Relaxed structures from a DFT study of Mo on Te's site beside a vacancy of Te across the layer in free-standing monolayer 2H-MoTe2

They can include metastable forms and reference structures, such as a clean host or a free molecule. Learned potentials proposed many of the starting structures, and made any amorphous part.

A slab (Mo37Te70, charge -2), relaxed in r2SCAN+rVV10:
107
Lattice="21.2375 0 0 -10.6187 18.3922 0 0 0 20" pbc="T T F"
Te 1.744 5.19 8.104
Te 8.766 17.359 8.104
Te 7.026 2.044 8.248
Te 10.623 2.043 8.241
Te 5.289 5.099 8.21
Te 8.858 5.094 8.227
Te 12.438 5.088 8.24
Te 14.203 8.145 8.24
Te 0.001 8.208 8.227
Te 3.533 8.201 8.217
Te 7.086 8.172 8.205
Te 10.648 8.16 8.217
Te -5.305 11.237 8.242
Te -1.779 11.249 8.241
Te 5.299 11.249 8.204
Te 8.857 11.239 8.205
Te 12.408 11.243 8.228
Te 1.754 11.265 8.217
Te -0.024 14.32 8.234
Te 3.51 14.308 8.216
Te 7.055 14.302 8.217
Te 10.619 14.333 8.211
Te -7.105 14.354 8.249
Te -5.311 17.373 8.202
Te 1.757 17.375 8.239
Te 5.28 17.355 8.226
Te 14.215 2.03 8.252
Te 17.867 1.975 8.304
Te 3.354 2.07 8.307
Te -1.621 4.987 8.313
Te 16.03 5.052 8.272
Te -3.497 8.13 8.253
Te -3.562 14.317 8.251
Te -1.791 17.385 8.25
Te -8.963 17.523 8.31
Mo 10.611 0.004 10.033
Mo 20.946 0.072 10.042
Mo 12.413 3.047 10.032
Mo 5.253 3.093 10.02
Mo 8.834 3.056 10.024
Mo 1.573 3.288 10.044
Mo 3.527 6.142 9.986
Mo 7.075 6.133 9.999
Mo 10.643 6.12 10.013
Mo 14.215 6.1 10.033
Mo 0.119 6.206 10.041
Mo -5.279 9.184 10.033
Mo -1.756 9.212 10.038
Mo 1.762 9.239 10.014
Mo 5.321 9.211 9.997
Mo 8.865 9.19 9.996
Mo 12.412 9.184 10.014
Mo 7.075 12.248 9.997
Mo -7.076 12.282 10.025
Mo -3.546 12.267 10.035
Mo -0.006 12.281 10.027
Mo 3.53 12.269 10.008
Mo 10.615 12.269 10
Mo -1.783 15.336 10.037
Mo 1.751 15.325 10.026
Mo 5.269 15.315 10.014
Mo 8.836 15.339 9.986
Mo -5.321 15.365 10.042
Mo 12.338 15.366 10.021
Mo 7.071 18.258 10.041
Mo -3.576 18.385 10.041
Mo 3.531 18.374 10.037
Mo 15.999 3.005 10.052
Mo -3.448 6.097 10.053
Mo -6.992 18.346 10.056
Mo -1.604 2.956 10.184
Mo 0.206 1.932 11.489
Te 10.615 2.05 11.818
Te 14.193 2.027 11.829
Te 3.357 2.091 11.773
Te 7.023 2.062 11.81
Te 5.294 5.129 11.794
Te 8.848 5.111 11.795
Te 12.42 5.098 11.811
Te 16.008 5.064 11.822
Te -3.505 8.151 11.83
Te 0.023 8.227 11.838
Te 3.549 8.191 11.781
Te 7.087 8.177 11.787
Te 10.633 8.168 11.796
Te 14.185 8.155 11.812
Te -5.315 11.241 11.819
Te 5.309 11.243 11.795
Te 8.852 11.236 11.787
Te 12.387 11.243 11.796
Te -1.772 11.256 11.826
Te 1.772 11.263 11.815
Te -7.122 14.349 11.811
Te -3.558 14.312 11.825
Te -0.014 14.315 11.826
Te 3.521 14.295 11.815
Te 7.072 14.294 11.781
Te 10.595 14.314 11.795
Te 5.274 17.327 11.837
Te -1.784 17.385 11.825
Te 1.754 17.366 11.825
Te -8.982 17.516 11.77
Te 17.794 1.948 11.867
Te -1.631 5.063 11.863
Te 1.79 5.182 11.88
Te 8.798 17.325 11.877
Te -5.299 17.367 11.896

A slab (Mo37Te70, charge -2, net moment 4 μB), relaxed in r2SCAN+rVV10:
107
Lattice="21.2375 0 0 -10.6187 18.3922 0 0 0 20" pbc="T T F"
Te -1.763 5.211 8.114
Te -8.758 17.327 8.115
Te 7.024 2.036 8.235
Te 10.612 2.042 8.229
Te 14.207 2.047 8.24
Te 5.229 5.063 8.245
Te 8.812 5.092 8.221
Te 12.384 5.095 8.215
Te 15.955 5.102 8.223
Te 3.505 8.13 8.235
Te -3.54 8.222 8.191
Te 0 8.195 8.231
Te 7.046 8.151 8.222
Te 10.598 8.163 8.209
Te 14.156 8.171 8.203
Te -5.294 11.249 8.197
Te 1.777 11.246 8.221
Te 5.305 11.235 8.23
Te 8.834 11.243 8.215
Te 12.383 11.241 8.203
Te -1.753 11.261 8.209
Te -7.038 14.282 8.192
Te -3.513 14.309 8.209
Te 0.019 14.316 8.224
Te 3.556 14.312 8.235
Te 7.106 14.346 8.24
Te 10.626 14.333 8.224
Te -5.292 17.361 8.232
Te -1.762 17.374 8.221
Te 1.783 17.381 8.235
Te 5.307 17.369 8.201
Te 3.375 1.997 8.256
Te 17.841 2.047 8.254
Te 1.646 4.99 8.256
Te 8.924 17.494 8.255
Mo 10.618 -0.001 10.02
Mo 5.231 3.022 10.028
Mo 8.821 3.054 10.015
Mo 12.397 3.058 10.013
Mo 15.975 3.075 10.022
Mo -1.734 3.319 10.044
Mo 3.462 6.085 10.028
Mo 7.035 6.105 10.014
Mo 10.6 6.119 10.002
Mo 14.157 6.13 9.996
Mo -3.535 6.204 9.989
Mo -0.065 6.161 10.026
Mo -5.311 9.217 9.991
Mo -1.778 9.232 10.006
Mo 1.767 9.212 10.022
Mo 5.285 9.177 10.016
Mo 8.829 9.186 10.002
Mo 12.378 9.19 9.99
Mo -7.063 12.251 9.992
Mo -3.526 12.27 10.001
Mo 0.009 12.273 10.014
Mo 3.537 12.262 10.02
Mo 7.076 12.273 10.014
Mo 10.617 12.262 9.996
Mo -8.784 15.295 9.99
Mo -5.283 15.303 10.007
Mo -1.756 15.33 10.014
Mo 1.779 15.333 10.022
Mo 5.313 15.349 10.028
Mo 8.88 15.364 10.023
Mo -10.382 18.298 10.046
Mo -7.086 18.321 10.027
Mo 7.001 18.348 10.04
Mo -3.527 18.383 10.022
Mo 3.56 18.385 10.028
Mo 1.606 2.97 10.132
Mo -0.252 1.9 11.311
Te 7.037 2.037 11.809
Te 10.614 2.048 11.802
Te 14.196 2.056 11.803
Te 17.827 2.068 11.808
Te 5.246 5.073 11.803
Te 8.823 5.1 11.798
Te 12.388 5.109 11.791
Te 15.949 5.131 11.782
Te 3.512 8.141 11.809
Te -3.555 8.218 11.799
Te -0.011 8.208 11.807
Te 7.058 8.156 11.798
Te 10.608 8.168 11.786
Te 14.154 8.177 11.779
Te -5.303 11.244 11.79
Te 1.772 11.249 11.816
Te 5.31 11.233 11.802
Te 8.848 11.24 11.791
Te 12.388 11.235 11.779
Te -1.766 11.259 11.805
Te -7.049 14.271 11.8
Te -3.521 14.299 11.805
Te 0.011 14.312 11.811
Te 3.551 14.306 11.813
Te 7.108 14.332 11.804
Te 10.647 14.313 11.783
Te -5.286 17.344 11.807
Te -1.76 17.368 11.816
Te 1.776 17.38 11.813
Te 8.933 17.471 11.809
Te 3.424 1.983 11.851
Te 1.658 5.04 11.85
Te -1.798 5.219 11.885
Te -8.768 17.292 11.886
Te 5.294 17.362 11.868

A slab (Mo37Te70, charge -2, net moment 2 μB), relaxed in HSE06:
107
Lattice="21.0747 0 0 -10.5374 18.2512 0 0 0 20" pbc="T T F"
Te 1.872 5.349 7.815
Te -0.001 8.198 8.034
Te 17.531 1.902 8.125
Te -1.646 4.788 8.125
Te 3.572 8.19 8.143
Te 10.535 2.011 8.206
Te 14.043 1.993 8.202
Te 5.34 5.019 8.201
Te 15.83 5.003 8.153
Te 8.809 5.065 8.231
Te 12.311 5.061 8.2
Te -3.487 8.042 8.168
Te 7.053 8.132 8.224
Te 10.56 8.132 8.214
Te 14.064 8.109 8.202
Te -5.294 11.177 8.22
Te -1.786 11.165 8.192
Te 1.749 11.182 8.181
Te 5.287 11.189 8.204
Te 8.802 11.197 8.242
Te -0.042 14.201 8.206
Te 3.478 14.186 8.211
Te 7.021 14.217 8.243
Te 1.708 17.216 8.213
Te 5.191 17.183 8.194
Te 8.709 17.277 8.176
Te 6.997 2.01 8.285
Te 12.296 11.207 8.251
Te -3.568 14.228 8.26
Te -7.095 14.312 8.315
Te 10.544 14.289 8.273
Te -1.807 17.242 8.266
Te -5.345 17.308 8.308
Te -8.913 17.514 8.474
Te 3.193 2.182 8.71
Mo 0.57 3.353 9.165
Mo 0.074 6.17 9.755
Mo 19.338 2.544 9.939
Mo 17.617 5.952 9.901
Mo 3.597 6.134 9.88
Mo -1.718 9.086 9.925
Mo 1.733 9.118 9.912
Mo 10.528 -0.002 10.014
Mo 8.825 3.027 10.016
Mo 12.301 3.028 9.984
Mo 15.831 2.998 9.964
Mo 7.048 6.099 10.001
Mo 10.575 6.099 9.996
Mo 14.099 6.052 9.964
Mo -5.237 9.104 9.966
Mo 8.813 9.149 10.007
Mo 12.313 9.137 10.001
Mo 5.28 9.173 9.987
Mo -7.027 12.204 10.037
Mo -3.531 12.157 10.002
Mo -0.017 12.167 9.976
Mo 3.506 12.161 9.988
Mo 7.017 12.182 10.018
Mo 10.536 12.225 10.039
Mo -1.767 15.195 10.028
Mo 1.717 15.187 10.001
Mo 5.216 15.196 10.008
Mo 8.756 15.252 10.037
Mo 3.474 18.212 9.993
Mo 6.91 18.185 10
Mo 20.657 0.262 10.061
Mo 5.355 3.09 10.124
Mo -5.284 15.262 10.078
Mo 12.207 15.321 10.101
Mo -3.532 18.237 10.091
Mo 3.619 0.019 10.249
Mo 1.422 1.861 10.849
Te 1.733 4.722 11.298
Te -1.578 4.814 11.526
Te 15.89 5.027 11.729
Te -3.446 7.991 11.688
Te 0.024 8.012 11.697
Te 3.484 8.1 11.716
Te -1.755 11.089 11.743
Te 1.735 11.109 11.738
Te 17.561 1.946 11.825
Te 10.576 2.027 11.798
Te 14.067 2.014 11.758
Te 8.812 5.084 11.778
Te 12.342 5.066 11.761
Te 5.261 5.156 11.802
Te 7.035 8.139 11.773
Te 10.567 8.121 11.789
Te 14.097 8.086 11.751
Te -5.261 11.118 11.783
Te 5.254 11.162 11.796
Te 8.782 11.173 11.802
Te 12.299 11.166 11.802
Te -3.518 14.164 11.812
Te -0.016 14.157 11.797
Te 3.47 14.166 11.789
Te 6.992 14.208 11.8
Te 10.491 14.248 11.849
Te -7.072 14.251 11.836
Te -1.736 17.218 11.822
Te 1.731 17.214 11.791
Te 5.183 17.198 11.808
Te 7.123 2.04 11.862
Te 8.657 17.273 11.874
Te -8.971 17.47 11.879
Te -5.197 17.194 11.969
Te 3.809 1.99 12.185

A slab (Mo37Te70, charge -2), relaxed in HSE06:
107
Lattice="21.0747 0 0 -10.5374 18.2512 0 0 0 20" pbc="T T F"
Te 1.861 5.345 7.822
Te -0.004 8.205 8.028
Te 17.532 1.909 8.127
Te -1.656 4.804 8.131
Te 3.567 8.19 8.138
Te 10.536 2.011 8.208
Te 14.045 1.997 8.205
Te 5.33 5.015 8.206
Te 15.825 5.005 8.155
Te 8.805 5.062 8.23
Te 12.307 5.06 8.201
Te -3.491 8.05 8.165
Te 7.048 8.128 8.223
Te 10.557 8.129 8.214
Te 14.061 8.109 8.202
Te -5.294 11.177 8.218
Te -1.785 11.169 8.19
Te 1.751 11.186 8.178
Te 5.287 11.187 8.202
Te 8.8 11.193 8.238
Te 12.295 11.203 8.25
Te -0.037 14.204 8.205
Te 3.483 14.189 8.209
Te 7.024 14.217 8.241
Te 1.715 17.219 8.214
Te 5.2 17.189 8.195
Te 8.715 17.281 8.171
Te 6.999 2.003 8.283
Te -3.563 14.227 8.26
Te -7.088 14.305 8.311
Te 10.545 14.283 8.269
Te -1.799 17.24 8.266
Te -5.331 17.299 8.301
Te -8.898 17.5 8.481
Te 3.198 2.167 8.696
Mo 0.556 3.35 9.175
Mo 0.072 6.189 9.757
Mo 19.333 2.577 9.937
Mo 17.607 5.965 9.903
Mo 3.583 6.14 9.88
Mo -1.72 9.091 9.924
Mo 1.731 9.123 9.91
Mo 8.823 3.024 10.017
Mo 12.301 3.029 9.986
Mo 15.833 3.001 9.967
Mo 7.045 6.095 10.001
Mo 10.57 6.097 9.996
Mo 14.094 6.052 9.965
Mo -5.239 9.108 9.965
Mo 8.809 9.147 10.005
Mo 12.309 9.135 10.001
Mo 5.275 9.169 9.985
Mo -7.025 12.202 10.036
Mo -3.531 12.157 10.001
Mo -0.015 12.17 9.974
Mo 3.509 12.164 9.986
Mo 7.018 12.179 10.015
Mo 10.533 12.221 10.036
Mo -1.761 15.194 10.027
Mo 1.722 15.189 10
Mo 5.221 15.198 10.006
Mo 8.76 15.253 10.033
Mo -0.004 18.249 10.015
Mo 3.479 18.216 9.995
Mo 6.922 18.191 10
Mo 20.679 0.243 10.064
Mo 5.354 3.074 10.121
Mo -5.28 15.257 10.077
Mo 12.214 15.306 10.098
Mo -3.526 18.23 10.091
Mo 3.641 0.008 10.243
Mo 1.425 1.846 10.823
Te 1.719 4.725 11.303
Te -1.587 4.837 11.521
Te 15.886 5.032 11.732
Te -3.449 8.001 11.69
Te 0.022 8.025 11.7
Te 3.478 8.101 11.717
Te -1.754 11.093 11.741
Te 1.738 11.113 11.735
Te 17.568 1.948 11.83
Te 10.576 2.026 11.799
Te 14.068 2.016 11.76
Te 5.252 5.15 11.795
Te 8.807 5.081 11.778
Te 12.337 5.066 11.763
Te 7.03 8.135 11.771
Te 10.562 8.119 11.788
Te 14.094 8.088 11.751
Te -5.261 11.12 11.783
Te 5.254 11.16 11.792
Te 8.78 11.169 11.8
Te 12.297 11.165 11.799
Te -7.067 14.244 11.836
Te -3.513 14.162 11.811
Te -0.011 14.158 11.796
Te 3.476 14.168 11.787
Te 6.996 14.207 11.796
Te 10.491 14.243 11.846
Te -1.73 17.216 11.823
Te 1.737 17.215 11.792
Te 5.193 17.201 11.805
Te 7.121 2.035 11.863
Te 8.663 17.271 11.874
Te -8.961 17.457 11.869
Te -5.188 17.186 11.973
Te 3.804 1.98 12.178

A slab (Mo37Te70, charge +1, net moment 1 μB), relaxed in HSE06:
107
Lattice="21.0747 0 0 -10.5374 18.2512 0 0 0 20" pbc="T T F"
Te 3.382 2.008 8.235
Te 6.981 2.031 8.226
Te 10.535 2.032 8.217
Te 14.088 2.038 8.223
Te 17.672 2.041 8.229
Te -1.705 5.048 8.162
Te 1.678 4.962 8.237
Te 5.225 5.041 8.225
Te 8.763 5.062 8.208
Te 12.295 5.065 8.203
Te 15.829 5.063 8.206
Te -3.502 8.096 8.21
Te 0.008 8.094 8.227
Te 3.496 8.067 8.226
Te 7.012 8.095 8.208
Te 10.53 8.104 8.198
Te 14.051 8.107 8.196
Te 1.766 11.146 8.218
Te 5.274 11.144 8.217
Te -5.265 11.152 8.203
Te -1.748 11.151 8.21
Te 8.781 11.152 8.204
Te 12.293 11.152 8.195
Te -7.03 14.207 8.21
Te -3.508 14.199 8.21
Te 0.012 14.199 8.218
Te 3.533 14.201 8.221
Te 7.056 14.218 8.222
Te 10.546 14.214 8.206
Te -5.278 17.248 8.228
Te -1.755 17.245 8.218
Te 1.774 17.248 8.22
Te 5.294 17.248 8.22
Te -8.771 17.288 8.16
Te 8.85 17.32 8.229
Mo 7.019 0.004 10.008
Mo 10.545 0.005 10.003
Mo 14.08 0.008 10.008
Mo 17.596 0.016 10.009
Mo 5.197 3.023 10.013
Mo 8.761 3.042 10.001
Mo 12.307 3.045 9.998
Mo 15.865 3.054 10.002
Mo 3.464 6.027 10.013
Mo -3.483 6.054 9.989
Mo -0.021 6.052 10.018
Mo 7.003 6.067 10
Mo 10.531 6.079 9.99
Mo 14.059 6.081 9.988
Mo -1.753 9.119 9.999
Mo 1.759 9.113 10.008
Mo 5.262 9.104 10.001
Mo 8.777 9.117 9.99
Mo 12.29 9.12 9.983
Mo 15.806 9.117 9.987
Mo -3.509 12.166 9.994
Mo 0.007 12.164 10.001
Mo 3.523 12.166 10.003
Mo 7.037 12.173 9.998
Mo 10.543 12.172 9.987
Mo 14.045 12.166 9.987
Mo -8.789 15.246 9.989
Mo -5.27 15.209 9.999
Mo -1.753 15.212 10.001
Mo 1.773 15.216 10.004
Mo 5.295 15.226 10.008
Mo 8.823 15.248 10.002
Mo -7.061 18.245 10.019
Mo 0.107 0.097 10.052
Mo 1.577 2.933 10.107
Mo -1.614 3.078 10.053
Mo -0.09 1.97 11.544
Te 3.426 2.004 11.836
Te 6.995 2.032 11.79
Te 10.538 2.036 11.783
Te 14.083 2.045 11.784
Te 17.654 2.038 11.806
Te 1.695 5.002 11.834
Te -1.739 5.058 11.838
Te 5.243 5.052 11.792
Te 8.773 5.068 11.784
Te 12.296 5.074 11.778
Te 15.817 5.079 11.78
Te -3.514 8.098 11.774
Te -0.002 8.113 11.791
Te 3.504 8.079 11.791
Te 7.023 8.1 11.784
Te 10.536 8.107 11.776
Te 14.047 8.11 11.774
Te -5.271 11.149 11.774
Te 5.279 11.145 11.783
Te 8.789 11.149 11.778
Te 12.294 11.147 11.774
Te -1.756 11.153 11.786
Te 1.765 11.152 11.791
Te -7.034 14.196 11.774
Te -3.51 14.191 11.786
Te 0.009 14.197 11.786
Te 3.531 14.198 11.79
Te 7.059 14.21 11.784
Te 10.554 14.195 11.779
Te -5.266 17.23 11.79
Te -1.751 17.241 11.791
Te 1.771 17.247 11.79
Te 5.29 17.246 11.799
Te -8.78 17.253 11.84
Te 8.838 17.306 11.805

A slab (Mo37Te70), relaxed in HSE06:
107
Lattice="21.0747 0 0 -10.5374 18.2512 0 0 0 20" pbc="T T F"
Te 1.846 5.342 7.887
Te -0.016 8.189 8.046
Te -1.656 4.793 8.124
Te 8.729 17.288 8.149
Te 17.563 1.944 8.155
Te 10.54 2.018 8.202
Te 14.054 2.006 8.209
Te 5.339 5.04 8.161
Te 15.821 5.007 8.165
Te 8.81 5.072 8.228
Te 12.308 5.064 8.201
Te -3.497 8.048 8.172
Te 7.057 8.129 8.224
Te 10.562 8.131 8.204
Te 14.059 8.108 8.198
Te 3.574 8.152 8.173
Te -5.294 11.172 8.213
Te -1.785 11.16 8.194
Te 1.754 11.164 8.191
Te 5.289 11.179 8.198
Te 8.802 11.186 8.232
Te 12.295 11.195 8.24
Te -0.034 14.199 8.206
Te 3.489 14.186 8.211
Te 7.027 14.212 8.23
Te 1.722 17.224 8.217
Te 5.224 17.207 8.207
Te 6.987 2.03 8.29
Te -3.563 14.222 8.252
Te -7.091 14.288 8.298
Te 10.545 14.268 8.257
Te -1.806 17.249 8.262
Te -5.346 17.294 8.284
Te -8.888 17.445 8.411
Te 3.133 2.185 8.803
Mo 0.553 3.229 9.063
Mo 0.023 6.155 9.779
Mo 17.609 5.963 9.915
Mo 3.634 6.06 9.91
Mo -1.725 9.079 9.935
Mo 1.725 9.087 9.925
Mo 10.529 0.01 10.012
Mo 20.76 0.235 10.028
Mo 19.365 2.65 9.97
Mo 8.827 3.038 10.012
Mo 12.302 3.033 9.989
Mo 15.846 3.004 9.982
Mo 7.026 6.083 10.001
Mo 10.571 6.108 9.996
Mo 14.091 6.058 9.97
Mo -5.247 9.107 9.968
Mo 8.82 9.141 10.004
Mo 12.309 9.133 9.999
Mo 5.288 9.165 9.989
Mo -7.029 12.196 10.03
Mo -3.535 12.153 9.999
Mo -0.016 12.162 9.978
Mo 3.517 12.154 9.989
Mo 7.022 12.177 10.011
Mo 10.536 12.215 10.029
Mo -1.768 15.198 10.022
Mo 1.726 15.19 10
Mo 5.239 15.199 10.002
Mo 8.769 15.262 10.017
Mo 3.49 18.23 9.999
Mo 6.981 18.225 10
Mo 5.309 3.157 10.091
Mo -5.293 15.259 10.064
Mo 12.214 15.31 10.083
Mo -3.559 18.242 10.076
Mo -6.949 18.237 10.22
Mo 1.317 1.904 10.935
Te 1.702 4.662 11.197
Te -1.631 4.872 11.588
Te 15.873 5.039 11.742
Te -3.465 8.008 11.7
Te 0.01 8.014 11.715
Te 3.496 8.076 11.712
Te -1.758 11.095 11.748
Te 1.742 11.102 11.738
Te 10.572 2.031 11.803
Te 14.067 2.02 11.771
Te 7.092 2.06 11.827
Te 5.279 5.144 11.84
Te 8.813 5.088 11.778
Te 12.333 5.07 11.768
Te 7.043 8.134 11.772
Te 10.568 8.123 11.796
Te 14.088 8.092 11.759
Te -5.266 11.121 11.785
Te 5.263 11.159 11.799
Te 8.784 11.167 11.799
Te 12.296 11.162 11.8
Te -7.071 14.24 11.826
Te -3.52 14.166 11.804
Te -0.013 14.162 11.795
Te 3.485 14.171 11.784
Te 7.009 14.209 11.791
Te 10.491 14.239 11.833
Te -1.747 17.229 11.811
Te 1.738 17.22 11.79
Te 5.222 17.212 11.793
Te 8.711 17.278 11.845
Te 17.581 1.956 11.85
Te -8.968 17.461 11.874
Te -5.208 17.184 11.954
Te 3.792 1.969 12.113

A slab (Mo37Te70), relaxed in HSE06:
107
Lattice="21.0747 0 0 -10.5374 18.2512 0 0 0 20" pbc="T T F"
Te 3.495 1.929 8.141
Te -8.705 17.304 8.142
Te 7.013 2.013 8.223
Te 10.532 2.026 8.219
Te 14.059 2.039 8.236
Te 17.608 2.064 8.2
Te -1.764 5.004 8.206
Te 5.201 5.031 8.24
Te 8.741 5.073 8.218
Te 12.26 5.082 8.209
Te 15.777 5.086 8.2
Te -3.517 8.095 8.236
Te -0.012 8.064 8.244
Te 6.986 8.108 8.238
Te 10.501 8.134 8.215
Te 14.022 8.135 8.209
Te -1.742 11.131 8.237
Te -5.27 11.158 8.219
Te 8.765 11.192 8.239
Te 12.271 11.189 8.219
Te -7.018 14.214 8.224
Te -3.484 14.178 8.224
Te 0.03 14.177 8.24
Te 10.537 14.277 8.241
Te -5.234 17.218 8.233
Te -1.728 17.221 8.224
Te 1.781 17.235 8.236
Te 5.301 17.27 8.243
Te 1.624 4.843 8.333
Te 3.471 8.023 8.271
Te 1.77 11.115 8.263
Te 5.273 11.152 8.258
Te 3.552 14.202 8.264
Te 7.082 14.278 8.271
Te 8.91 17.472 8.337
Mo 10.553 -0.001 10.012
Mo 14.069 0.006 10.026
Mo 17.524 0.12 10.049
Mo 5.231 2.996 10.004
Mo 8.77 3.042 10.003
Mo 12.28 3.058 10.001
Mo 15.822 3.092 10.003
Mo 3.439 5.968 10.045
Mo 17.527 6.043 10.004
Mo -0.116 6.051 10.048
Mo 6.981 6.065 10.014
Mo 10.504 6.1 9.998
Mo 14.019 6.101 9.992
Mo -1.752 9.102 10.026
Mo 1.73 9.068 10.045
Mo 5.238 9.101 10.036
Mo 8.756 9.141 10.014
Mo 12.263 9.148 9.998
Mo 15.786 9.128 10.002
Mo 0.008 12.149 10.03
Mo -7.031 12.178 10.004
Mo -3.504 12.153 10.013
Mo 3.525 12.16 10.04
Mo 7.032 12.209 10.036
Mo 10.532 12.217 10.015
Mo -5.24 15.189 10.01
Mo -1.732 15.195 10.018
Mo 1.774 15.211 10.03
Mo -8.759 15.267 10.004
Mo 5.305 15.261 10.045
Mo 8.844 15.334 10.046
Mo -6.994 18.235 10.025
Mo -3.481 18.236 10.01
Mo 0.31 0.217 10.064
Mo 1.727 2.669 10.063
Mo -1.729 3.014 10.082
Mo -0.03 2.049 11.551
Te 7.022 2.018 11.789
Te 10.533 2.036 11.79
Te 14.051 2.06 11.783
Te 1.603 4.832 11.794
Te -1.814 5.033 11.847
Te 5.232 5.016 11.802
Te 8.757 5.07 11.789
Te 12.263 5.088 11.782
Te 15.755 5.098 11.798
Te 3.479 8.026 11.816
Te -3.539 8.092 11.785
Te -0.028 8.078 11.84
Te 7.005 8.099 11.804
Te 10.514 8.126 11.79
Te 14.019 8.129 11.782
Te -1.758 11.135 11.809
Te 1.762 11.124 11.815
Te 5.278 11.149 11.817
Te -5.278 11.152 11.791
Te 8.783 11.179 11.803
Te 12.281 11.176 11.79
Te -7.017 14.203 11.789
Te -3.49 14.176 11.803
Te 0.019 14.183 11.812
Te 3.54 14.205 11.815
Te 7.083 14.27 11.816
Te 10.565 14.257 11.803
Te -5.218 17.209 11.798
Te -1.729 17.227 11.803
Te 1.768 17.247 11.809
Te 5.28 17.277 11.841
Te 8.909 17.495 11.793
Te 3.524 1.959 11.859
Te 17.557 2.094 11.85
Te -8.716 17.264 11.859

A slab (Mo37Te70, charge -1, net moment 1 μB), relaxed in HSE06:
107
Lattice="21.0747 0 0 -10.5374 18.2512 0 0 0 20" pbc="T T F"
Te 1.854 5.336 7.861
Te -0.007 8.192 8.043
Te 17.533 1.927 8.116
Te -1.648 4.799 8.139
Te 8.731 17.299 8.148
Te 10.533 2.014 8.199
Te 14.044 2.003 8.196
Te 5.328 5.02 8.19
Te 15.824 5.011 8.152
Te 8.804 5.064 8.224
Te 12.305 5.063 8.191
Te -3.491 8.051 8.166
Te 7.047 8.125 8.221
Te 10.557 8.129 8.202
Te 14.061 8.11 8.195
Te 3.567 8.172 8.16
Te -5.291 11.173 8.213
Te -1.782 11.163 8.195
Te 1.753 11.175 8.184
Te 5.288 11.183 8.197
Te 8.801 11.188 8.228
Te 12.297 11.199 8.239
Te -0.036 14.201 8.202
Te 3.487 14.188 8.203
Te 7.03 14.218 8.224
Te 1.717 17.221 8.207
Te 5.212 17.199 8.188
Te 6.986 2.015 8.284
Te -3.561 14.223 8.255
Te -7.082 14.292 8.305
Te 10.548 14.271 8.252
Te -1.805 17.244 8.264
Te -5.34 17.298 8.296
Te -8.878 17.452 8.431
Te 3.142 2.162 8.761
Mo 0.558 3.323 9.193
Mo 0.059 6.184 9.789
Mo 19.324 2.608 9.934
Mo 17.605 5.969 9.906
Mo 3.608 6.111 9.904
Mo -1.723 9.084 9.933
Mo 1.727 9.11 9.923
Mo 10.533 0.005 10.008
Mo 20.752 0.264 10.025
Mo 8.821 3.028 10.011
Mo 12.297 3.033 9.978
Mo 15.836 3.002 9.962
Mo 7.038 6.087 9.999
Mo 10.57 6.101 9.989
Mo 14.09 6.054 9.959
Mo -5.241 9.107 9.964
Mo 8.812 9.143 9.999
Mo 12.307 9.134 9.994
Mo 5.28 9.17 9.987
Mo -7.026 12.195 10.03
Mo -3.532 12.155 10
Mo -0.012 12.168 9.976
Mo 3.515 12.162 9.984
Mo 7.023 12.183 10.005
Mo 10.535 12.218 10.025
Mo -1.763 15.194 10.023
Mo 1.725 15.192 9.995
Mo 5.235 15.202 9.993
Mo 8.773 15.262 10.011
Mo 3.486 18.223 9.986
Mo 6.951 18.216 9.984
Mo 5.333 3.103 10.113
Mo -5.28 15.257 10.073
Mo 12.213 15.299 10.086
Mo -3.544 18.239 10.086
Mo -6.922 18.227 10.245
Mo 1.343 1.892 10.953
Te 1.718 4.713 11.28
Te -1.613 4.849 11.541
Te 15.875 5.034 11.728
Te -3.46 8.004 11.696
Te 0.015 8.033 11.722
Te 3.489 8.1 11.722
Te 14.088 8.088 11.748
Te -1.755 11.096 11.744
Te 1.743 11.116 11.738
Te 10.575 2.029 11.795
Te 14.065 2.019 11.753
Te 17.564 1.955 11.829
Te 5.272 5.148 11.817
Te 8.812 5.084 11.774
Te 12.334 5.068 11.758
Te 7.037 8.135 11.769
Te 10.563 8.12 11.785
Te -5.263 11.118 11.783
Te 5.263 11.167 11.791
Te 8.782 11.169 11.792
Te 12.294 11.162 11.794
Te -7.068 14.237 11.828
Te -3.512 14.161 11.809
Te -0.007 14.163 11.794
Te 3.486 14.175 11.778
Te 7.009 14.217 11.782
Te 10.487 14.239 11.834
Te -1.734 17.223 11.813
Te 1.742 17.22 11.784
Te 5.212 17.211 11.787
Te 8.702 17.293 11.828
Te 7.112 2.046 11.85
Te -8.965 17.449 11.861
Te -5.188 17.176 11.972
Te 3.802 1.968 12.139
